Relaxed surfaces of CaMg8Cu4 (I4/mmm)

Miller indices refer to the conventional cell with roughly a = 9.6 Å, c = 5.4 Å. A slab's termination, or an adsorbate's site, needn't be the most stable one. Unless it was free, the lattice is the bulk crystal's, which may come from another functional.

A (100) slab (2 Ca, 8 Cu and 16 Mg atoms), relaxed in RPBE with the first 13 atoms held:
26
Lattice="5.5015 0 0 0 9.7146 0 0 0 23.2028" pbc="T T F"
Ca 0 0 6.211
Mg 2.751 2.057 6.195
Mg 2.751 7.658 6.195
Mg 0 3.322 6.383
Mg 0 6.393 6.383
Mg 2.751 4.857 7.604
Mg 2.751 0 8.385
Cu 1.375 2.429 8.689
Cu 4.126 2.429 8.689
Cu 1.375 7.286 8.689
Cu 4.126 7.286 8.689
Mg 0 4.857 8.992
Mg 0 0 9.585
Mg 2.751 1.509 11.069
Mg 0 2.738 11.094
Ca 2.751 4.857 11.136
Mg 0 6.977 11.094
Mg 2.751 8.206 11.069
Mg 0 0 12.826
Cu 1.468 2.488 13.338
Cu 4.034 2.488 13.338
Cu 1.468 7.227 13.338
Cu 4.034 7.227 13.338
Mg 0 4.857 13.365
Mg 2.751 0 14.011
Mg 2.751 4.857 14.436

A (100) slab with O added as an adsorbate (2 Ca, 8 Cu, 16 Mg and 1 O atoms), relaxed in RPBE with the first 13 atoms held:
27
Lattice="5.5015 0 0 0 9.7146 0 0 0 23.2028" pbc="T T F"
Mg 2.751 4.857 6.26
Mg 2.751 0 6.652
Cu 1.463 2.485 7.327
Cu 4.038 2.485 7.327
Mg 0 4.857 7.317
Cu 1.463 7.229 7.327
Cu 4.038 7.229 7.327
Mg 0 0 7.855
Mg 2.751 1.532 9.585
Mg 0 2.732 9.585
Ca 2.751 4.857 9.585
Mg 0 6.982 9.585
Mg 2.751 8.183 9.585
Mg 5.497 0 11.035
Mg 0.002 4.857 11.673
Cu 4.058 2.476 11.944
Cu 4.058 7.238 11.944
Cu 1.395 2.427 11.982
Cu 1.395 7.287 11.982
Mg 2.728 0 12.365
Mg 2.752 4.857 13.112
Mg 5.493 3.327 14.272
Mg 5.493 6.388 14.272
Ca 5.31 0 14.423
O 3.055 0 14.461
Mg 2.71 1.997 14.492
Mg 2.71 7.717 14.492

A (100) slab with O added as an adsorbate (2 Ca, 8 Cu, 16 Mg and 1 O atoms), relaxed in RPBE with the first 13 atoms held:
27
Lattice="5.5015 0 0 0 9.7146 0 0 0 23.2028" pbc="T T F"
Mg 2.751 4.857 6.26
Mg 2.751 0 6.652
Cu 1.463 2.485 7.327
Cu 4.038 2.485 7.327
Mg 0 4.857 7.317
Cu 1.463 7.229 7.327
Cu 4.038 7.229 7.327
Mg 0 0 7.855
Mg 2.751 1.532 9.585
Mg 0 2.732 9.585
Ca 2.751 4.857 9.585
Mg 0 6.982 9.585
Mg 2.751 8.183 9.585
Mg 0 0 11.026
Mg 0 4.857 11.67
Cu 1.417 2.45 11.964
Cu 4.084 2.45 11.964
Cu 1.417 7.265 11.964
Cu 4.084 7.265 11.964
Mg 2.751 0 12.37
Mg 2.751 4.857 13.107
Mg 0 3.326 14.272
Mg 0 6.389 14.272
Ca 0 0 14.399
O 2.751 0 14.462
Mg 2.751 2.005 14.497
Mg 2.751 7.709 14.497

A (100) slab with O added as an adsorbate (2 Ca, 8 Cu, 16 Mg and 1 O atoms), relaxed in RPBE with the first 13 atoms held:
27
Lattice="5.5015 0 0 0 9.7146 0 0 0 23.2028" pbc="T T F"
Mg 2.751 4.857 6.26
Mg 2.751 0 6.652
Cu 1.463 2.485 7.327
Cu 4.038 2.485 7.327
Mg 0 4.857 7.317
Cu 1.463 7.229 7.327
Cu 4.038 7.229 7.327
Mg 0 0 7.855
Mg 2.751 1.532 9.585
Mg 0 2.732 9.585
Ca 2.751 4.857 9.585
Mg 0 6.982 9.585
Mg 2.751 8.183 9.585
Mg 5.462 0.003 11.128
Mg 5.484 4.853 11.707
Cu 4.061 2.493 11.889
Cu 1.407 7.248 11.941
Cu 4.064 7.267 11.942
Cu 1.443 2.472 12.038
Mg 2.699 9.709 12.316
Mg 2.723 4.894 13.063
Mg 5.486 6.467 14.248
Mg 0.065 3.374 14.378
Mg 2.892 2.076 14.506
Mg 2.736 7.649 14.49
Ca 5.469 0.108 14.718
O 4.635 1.958 15.315
